Relaxed surfaces of PbC2Si (P3m1)

Miller indices refer to the conventional cell with roughly a = 3.4 Å, c = 5.7 Å. A slab's termination, or an adsorbate's site, needn't be the most stable one. Unless it was free, the lattice is the bulk crystal's, which may come from another functional.

A (11-21) slab (14 C, 7 Pb and 7 Si atoms), relaxed in r2SCAN with the first 10 atoms held:
28
Lattice="5.8612 0 0 2.9306 5.9212 0 0 0 25.4931" pbc="T T F"
C 1.954 1.242 11.112
Si 3.907 1.773 11.271
C 3.907 3.538 11.797
Pb 7.815 4.467 12.074
C 4.884 0.758 12.734
Si 0.977 1.29 12.892
C 6.838 3.055 13.419
Pb 4.884 3.984 13.696
C 1.954 0.275 14.355
Si 3.907 0.806 14.514
Pb 2.046 0.081 6.802
C 2.129 1.845 8.314
C 3.914 4.453 8.315
Pb 7.652 5.41 8.358
Si 3.721 2.665 8.565
C 4.944 1.683 9.604
Si 6.824 2.224 9.732
C 6.886 4.075 10.068
Pb 4.869 4.987 10.317
C 4.061 2.531 15.267
Pb 1.972 3.318 15.451
C 7.798 5.65 15.766
Si 0.835 0.21 15.887
C 1.145 1.779 16.931
C 4.972 5.414 17.15
C 2.143 0.889 17.411
Si 6.773 5.823 17.413
Pb 4.83 2.757 17.561

A (11-20) slab (14 C, 7 Pb and 7 Si atoms), relaxed in r2SCAN:
28
Lattice="5.6743 0 0 0 5.8612 0 0 0 24.572" pbc="T T F"
Pb 5.64 3.892 6.894
C 4.541 1.942 7.057
Si 2.93 2.18 7.747
C 2.005 3.731 7.795
Pb 0.009 0.979 8.707
C 4.698 4.864 8.753
Si 2.846 4.887 9
C 2.307 0.94 9.059
C 4.772 1.936 10.533
Pb 0.065 3.923 10.496
Si 2.91 1.966 10.672
C 2.379 3.919 10.685
Pb 0.071 0.998 12.286
C 2.388 0.982 12.286
Si 2.935 4.889 12.286
C 4.796 4.872 12.286
Si 2.91 1.966 13.9
C 2.379 3.919 13.887
C 4.772 1.936 14.039
Pb 0.065 3.923 14.076
C 2.307 0.94 15.513
Si 2.846 4.887 15.572
C 4.698 4.864 15.819
Pb 0.009 0.979 15.865
Si 2.93 2.18 16.825
C 2.005 3.731 16.777
C 4.541 1.942 17.515
Pb 5.64 3.892 17.678

A (01-11) slab (24 C, 12 Pb and 12 Si atoms), relaxed in r2SCAN with the first 22 atoms held:
48
Lattice="6.6067 0 0 1.7333 6.5423 0 0 0 30.043" pbc="T T F"
C 1.764 1.283 12.418
C 2.631 4.554 12.418
C 5.446 0.308 12.65
C 6.313 3.579 12.65
Si 6.789 1.702 13.263
Si 7.656 4.973 13.263
Pb 3.464 0.833 13.709
Pb 4.33 4.104 13.709
C 3.498 2.574 15.022
C 4.364 5.845 15.022
C 0.573 1.599 15.253
C 1.439 4.87 15.253
Si 1.916 2.993 15.867
Si 2.782 6.264 15.867
Pb 5.197 2.124 16.313
Pb 6.063 5.395 16.313
C 4.364 0.594 17.625
C 5.231 3.865 17.625
C 2.306 2.89 17.857
C 3.173 6.161 17.857
Si 2.782 1.013 18.471
Si 3.649 4.284 18.471
C 3.155 0.391 7.704
C 2.809 1.573 7.797
C 3.735 4.341 7.952
Pb 1.368 4.923 8.049
Pb 6.808 1.753 8.062
Si 5.052 5.344 8.496
Si 3.885 2.767 8.629
C 6.517 0.062 9.619
C 7.348 3.328 9.651
C 4.589 2.286 10.264
C 5.478 5.55 10.297
Si 5.072 0.399 10.727
Si 5.932 3.692 10.773
Pb 2.365 2.866 11.049
Pb 3.299 6.133 10.985
Pb 6.094 0.183 19.099
Pb 6.948 3.376 19.109
C 3.098 0.845 20.291
C 4.026 4.268 20.294
C 7.049 5.13 20.523
Si 5.306 5.598 20.509
C 6.042 1.912 20.623
Si 4.182 2.387 20.961
Pb 1.336 1.388 21.907
Pb 2.348 4.851 21.979
C 3.05 2.735 22.424

A (20-21) slab (32 C, 16 Pb and 16 Si atoms), relaxed in r2SCAN with the first 22 atoms held:
64
Lattice="6.768 0 0 1.692 11.7208 0 0 0 25.7701" pbc="T T F"
Pb 3.384 4.514 11.466
Pb 6.768 4.514 11.466
Si 1.692 1.547 11.709
Si 5.076 1.547 11.709
C 3.384 6.749 12.043
C 6.768 6.749 12.043
C 1.692 3.331 12.17
C 5.076 3.331 12.17
Pb 3.384 10.008 12.885
Pb 6.768 10.008 12.885
Si 1.692 7.041 13.128
Si 5.076 7.041 13.128
C 1.692 0.522 13.462
C 5.076 0.522 13.462
C 1.692 8.825 13.589
C 5.076 8.825 13.589
Pb 1.692 3.781 14.304
Pb 5.076 3.781 14.304
Si 3.384 0.814 14.547
Si 6.768 0.814 14.547
C 1.692 6.016 14.881
C 5.076 6.016 14.881
C 2.697 7.957 6.858
C 3.936 8.029 6.86
Pb 3.448 11.49 7.075
Pb 1.345 4.099 7.629
Si 1.193 7.577 7.825
Si 5.48 7.673 7.801
Pb 4.623 5.145 8.072
C 1.738 1.757 8.214
C 5.193 2.257 8.604
C 5.937 3.399 8.729
Si 6.914 1.796 9.151
Si 3.294 2.237 9.165
C 2.98 4.097 9.279
C 5.091 7.338 9.531
C 1.615 7.439 9.525
Pb 1.698 10.587 9.621
Pb 5.056 10.719 9.665
Si 3.376 7.747 10.396
Si 6.735 7.757 10.454
C 3.388 9.563 10.712
C 6.74 9.608 10.697
C 3.396 1.226 10.774
C 6.808 1.156 10.858
C 3.387 2.605 15.137
C 6.764 2.603 15.15
Pb 5.074 9.146 15.765
Si 3.501 6.277 15.901
Si 6.648 6.278 15.905
Pb 1.691 9.003 15.975
C 1.698 11.401 16.179
C 5.075 11.432 16.173
C 3.491 7.907 16.779
C 6.657 7.909 16.786
Si 1.685 0.253 16.945
Si 5.086 0.231 16.953
C 4.397 4.988 17.19
C 5.753 4.988 17.193
Pb 3.423 2.877 17.49
Pb 6.726 2.875 17.478
C 5.075 1.578 18.015
C 1.691 1.668 17.968
Pb 5.071 7.481 18.57
